Relaxed structures from a DFT study of SiI2 adsorbed on Co/Si-terminated CoSi(100)

They can include metastable forms and reference structures, such as a clean host or a free molecule. Learned potentials proposed many of the starting structures, and made any amorphous part.

A slab (Co48I2Si49), relaxed in rev-vdW-DF2 with the first 48 atoms held:
99
Lattice="12.4992 0 0 -3.1248 9.3744 0 0 0 22.5" pbc="T T F"
Co 0 2.219 6
Co 6.25 2.219 6
Co 3.125 5.344 6
Co 9.374 5.344 6
Co 0 8.469 6
Co 6.25 8.469 6
Si 0.983 0 6.055
Si 7.232 0 6.055
Si 4.107 3.125 6.055
Si 10.357 3.125 6.055
Si 0.983 6.25 6.055
Si 7.232 6.25 6.055
Si 4.687 0.58 6.874
Si 10.937 0.58 6.874
Co 2.468 1.562 6.929
Co 8.718 1.562 6.929
Si 1.562 3.704 6.874
Si 7.812 3.704 6.874
Co -0.657 4.687 6.929
Co 5.593 4.687 6.929
Si -1.562 6.829 6.874
Si 4.687 6.829 6.874
Co 2.468 7.812 6.929
Co 8.718 7.812 6.929
Co 4.687 2.468 8.21
Co 10.937 2.468 8.21
Co 1.562 5.593 8.21
Co 7.812 5.593 8.21
Co -1.562 8.718 8.21
Co 4.687 8.718 8.21
Si 0.58 1.562 8.264
Si 6.829 1.562 8.264
Si 3.704 4.687 8.264
Si 9.954 4.687 8.264
Si 0.58 7.812 8.264
Si 6.829 7.812 8.264
Co 5.344 0 9.139
Co 11.594 0 9.139
Si 3.125 0.983 9.084
Si 9.374 0.983 9.084
Co 2.219 3.125 9.139
Co 8.469 3.125 9.139
Si 0 4.107 9.084
Si 6.25 4.107 9.084
Co -0.906 6.25 9.139
Co 5.344 6.25 9.139
Si 3.125 7.232 9.084
Si 9.374 7.232 9.084
Co 0.015 2.209 10.422
Co 6.253 2.228 10.421
Co 3.138 5.349 10.43
Co 9.388 5.332 10.421
Co 0.009 8.461 10.425
Co 6.262 8.464 10.431
Si 7.237 0.003 10.479
Si 4.106 3.136 10.494
Si 10.357 3.123 10.489
Si 0.979 6.248 10.491
Si 7.238 6.243 10.488
Si -2.136 9.367 10.497
Si 4.69 0.574 11.303
Si 10.961 0.558 11.288
Co 2.493 1.528 11.32
Co 8.727 1.545 11.327
Si 1.566 3.677 11.304
Si 7.832 3.7 11.319
Co -0.648 4.651 11.313
Co 5.592 4.702 11.342
Si -1.556 6.806 11.305
Si 4.703 6.831 11.319
Co 2.48 7.809 11.321
Co 8.748 7.77 11.299
Co 4.71 2.493 12.62
Co 10.982 2.469 12.593
Co 1.582 5.58 12.6
Co 7.856 5.601 12.61
Co -1.507 8.727 12.62
Si 6.806 1.598 12.713
Co 4.754 8.746 12.651
Si 0.606 1.533 12.849
Si 6.879 7.755 12.821
Si 3.728 4.648 12.852
Si 9.965 4.626 12.891
Si 0.602 7.79 12.863
Co 2.205 3.054 13.421
Co -0.921 6.179 13.403
Si 3.122 7.107 13.406
Co 8.471 9.298 13.391
Si 3.233 0.935 13.496
Si 9.511 0.893 13.451
Co 8.421 3.014 13.494
Si 0.076 4.045 13.472
Si 6.314 4.1 13.479
Co 5.296 6.216 13.541
Si 9.471 7.172 13.468
Co 2.271 9.3 13.467
Si 4.051 9.058 14.829
I 8.352 2.106 15.934
I 5.354 6.976 16.043

A slab (Co48I2Si49), relaxed in rev-vdW-DF2 with the first 48 atoms held:
99
Lattice="12.4992 0 0 -3.1248 9.3744 0 0 0 22.5" pbc="T T F"
Co 0 2.219 6
Co 6.25 2.219 6
Co 3.125 5.344 6
Co 9.374 5.344 6
Co 0 8.469 6
Co 6.25 8.469 6
Si 0.983 0 6.055
Si 7.232 0 6.055
Si 4.107 3.125 6.055
Si 10.357 3.125 6.055
Si 0.983 6.25 6.055
Si 7.232 6.25 6.055
Si 4.687 0.58 6.874
Si 10.937 0.58 6.874
Co 2.468 1.562 6.929
Co 8.718 1.562 6.929
Si 1.562 3.704 6.874
Si 7.812 3.704 6.874
Co -0.657 4.687 6.929
Co 5.593 4.687 6.929
Si -1.562 6.829 6.874
Si 4.687 6.829 6.874
Co 2.468 7.812 6.929
Co 8.718 7.812 6.929
Co 4.687 2.468 8.21
Co 10.937 2.468 8.21
Co 1.562 5.593 8.21
Co 7.812 5.593 8.21
Co -1.562 8.718 8.21
Co 4.687 8.718 8.21
Si 0.58 1.562 8.264
Si 6.829 1.562 8.264
Si 3.704 4.687 8.264
Si 9.954 4.687 8.264
Si 0.58 7.812 8.264
Si 6.829 7.812 8.264
Co 5.344 0 9.139
Co 11.594 0 9.139
Si 3.125 0.983 9.084
Si 9.374 0.983 9.084
Co 2.219 3.125 9.139
Co 8.469 3.125 9.139
Si 0 4.107 9.084
Si 6.25 4.107 9.084
Co -0.906 6.25 9.139
Co 5.344 6.25 9.139
Si 3.125 7.232 9.084
Si 9.374 7.232 9.084
Co 0.011 2.21 10.423
Co 6.256 2.222 10.435
Co 3.139 5.349 10.424
Co 9.389 5.343 10.422
Co 0.017 8.465 10.429
Co 6.265 8.46 10.423
Si 0.99 0.001 10.487
Si 7.235 0.007 10.478
Si 4.107 3.129 10.498
Si 10.356 3.121 10.484
Si 0.986 6.25 10.493
Si 7.243 6.237 10.482
Si 4.704 0.568 11.334
Si 10.952 0.565 11.321
Co 2.482 1.527 11.311
Co 8.718 1.54 11.294
Si 1.566 3.675 11.303
Si 7.804 3.695 11.313
Co -0.643 4.65 11.308
Co 5.591 4.691 11.337
Si -1.541 6.812 11.3
Si 4.703 6.833 11.293
Co 2.492 7.813 11.327
Co 8.763 7.797 11.311
Co 4.717 2.49 12.62
Co 10.966 2.476 12.596
Co 1.592 5.579 12.6
Co 7.849 5.597 12.611
Co -1.507 8.735 12.614
Co 4.786 8.748 12.647
Si 6.906 7.749 12.708
Si 6.83 1.561 12.834
Si 9.981 4.653 12.847
Si 0.6 7.787 12.843
Si 0.583 1.514 12.875
Si 3.746 4.644 12.883
Co 2.203 3.05 13.41
Co 8.433 3.083 13.43
Co -0.905 6.179 13.399
Si 3.15 7.099 13.4
Si 3.215 0.939 13.465
Si 9.432 0.989 13.456
Si 0.084 4.034 13.471
Si 6.316 4.1 13.524
Co 5.325 6.262 13.489
Si 9.494 7.158 13.471
Co 2.246 9.248 13.52
Co 8.457 9.238 13.496
Si 5.142 8.04 14.861
I 7.67 9.228 15.928
I 2.953 9.193 16.024

A slab (Co48I2Si49), relaxed in rev-vdW-DF2 with the first 48 atoms held:
99
Lattice="12.4992 0 0 -3.1248 9.3744 0 0 0 22.5" pbc="T T F"
Co 0 2.219 6
Co 6.25 2.219 6
Co 3.125 5.344 6
Co 9.374 5.344 6
Co 0 8.469 6
Co 6.25 8.469 6
Si 0.983 0 6.055
Si 7.232 0 6.055
Si 4.107 3.125 6.055
Si 10.357 3.125 6.055
Si 0.983 6.25 6.055
Si 7.232 6.25 6.055
Si 4.687 0.58 6.874
Si 10.937 0.58 6.874
Co 2.468 1.562 6.929
Co 8.718 1.562 6.929
Si 1.562 3.704 6.874
Si 7.812 3.704 6.874
Co -0.657 4.687 6.929
Co 5.593 4.687 6.929
Si -1.562 6.829 6.874
Si 4.687 6.829 6.874
Co 2.468 7.812 6.929
Co 8.718 7.812 6.929
Co 4.687 2.468 8.21
Co 10.937 2.468 8.21
Co 1.562 5.593 8.21
Co 7.812 5.593 8.21
Co -1.562 8.718 8.21
Co 4.687 8.718 8.21
Si 0.58 1.562 8.264
Si 6.829 1.562 8.264
Si 3.704 4.687 8.264
Si 9.954 4.687 8.264
Si 0.58 7.812 8.264
Si 6.829 7.812 8.264
Co 5.344 0 9.139
Co 11.594 0 9.139
Si 3.125 0.983 9.084
Si 9.374 0.983 9.084
Co 2.219 3.125 9.139
Co 8.469 3.125 9.139
Si 0 4.107 9.084
Si 6.25 4.107 9.084
Co -0.906 6.25 9.139
Co 5.344 6.25 9.139
Si 3.125 7.232 9.084
Si 9.374 7.232 9.084
Co 0.005 2.214 10.428
Co 6.259 2.23 10.426
Co 3.137 5.34 10.424
Co 9.393 5.338 10.422
Co 0.013 8.47 10.424
Co 6.269 8.464 10.414
Si 0.984 -0.001 10.497
Si 7.238 0.014 10.463
Si 4.108 3.129 10.487
Si 10.352 3.117 10.503
Si 0.983 6.25 10.495
Si 7.242 6.25 10.485
Si 4.7 0.563 11.333
Si 10.933 0.564 11.311
Co 2.476 1.538 11.305
Co 8.724 1.527 11.347
Si 1.565 3.693 11.298
Si 7.829 3.707 11.302
Co -0.642 4.66 11.31
Co 5.602 4.682 11.341
Si -1.55 6.821 11.302
Si 4.708 6.796 11.299
Co 2.463 7.82 11.326
Co 8.757 7.783 11.3
Co 4.719 8.679 12.55
Co 4.693 2.462 12.599
Co 10.97 2.483 12.622
Co 1.609 5.601 12.618
Co 7.866 5.623 12.602
Co -1.481 8.754 12.629
Si 0.591 1.55 12.848
Si 6.813 1.615 12.773
Si 0.632 7.805 12.837
Si 6.859 7.793 12.806
Si 3.747 4.639 12.859
Si 9.984 4.673 12.873
Co 2.199 3.078 13.409
Co 8.431 3.095 13.41
Co -0.905 6.209 13.399
Si 3.184 7.123 13.415
Co 8.465 9.308 13.402
Si 3.169 0.971 13.507
Si 0.078 4.063 13.462
Si 6.334 4.086 13.493
Co 5.33 6.178 13.51
Si 9.48 7.199 13.465
Si 9.484 0.943 13.574
Co 2.366 9.269 13.609
Si 4.44 9.364 14.775
I 4.237 0.248 15.884
I 5.241 6.909 15.975
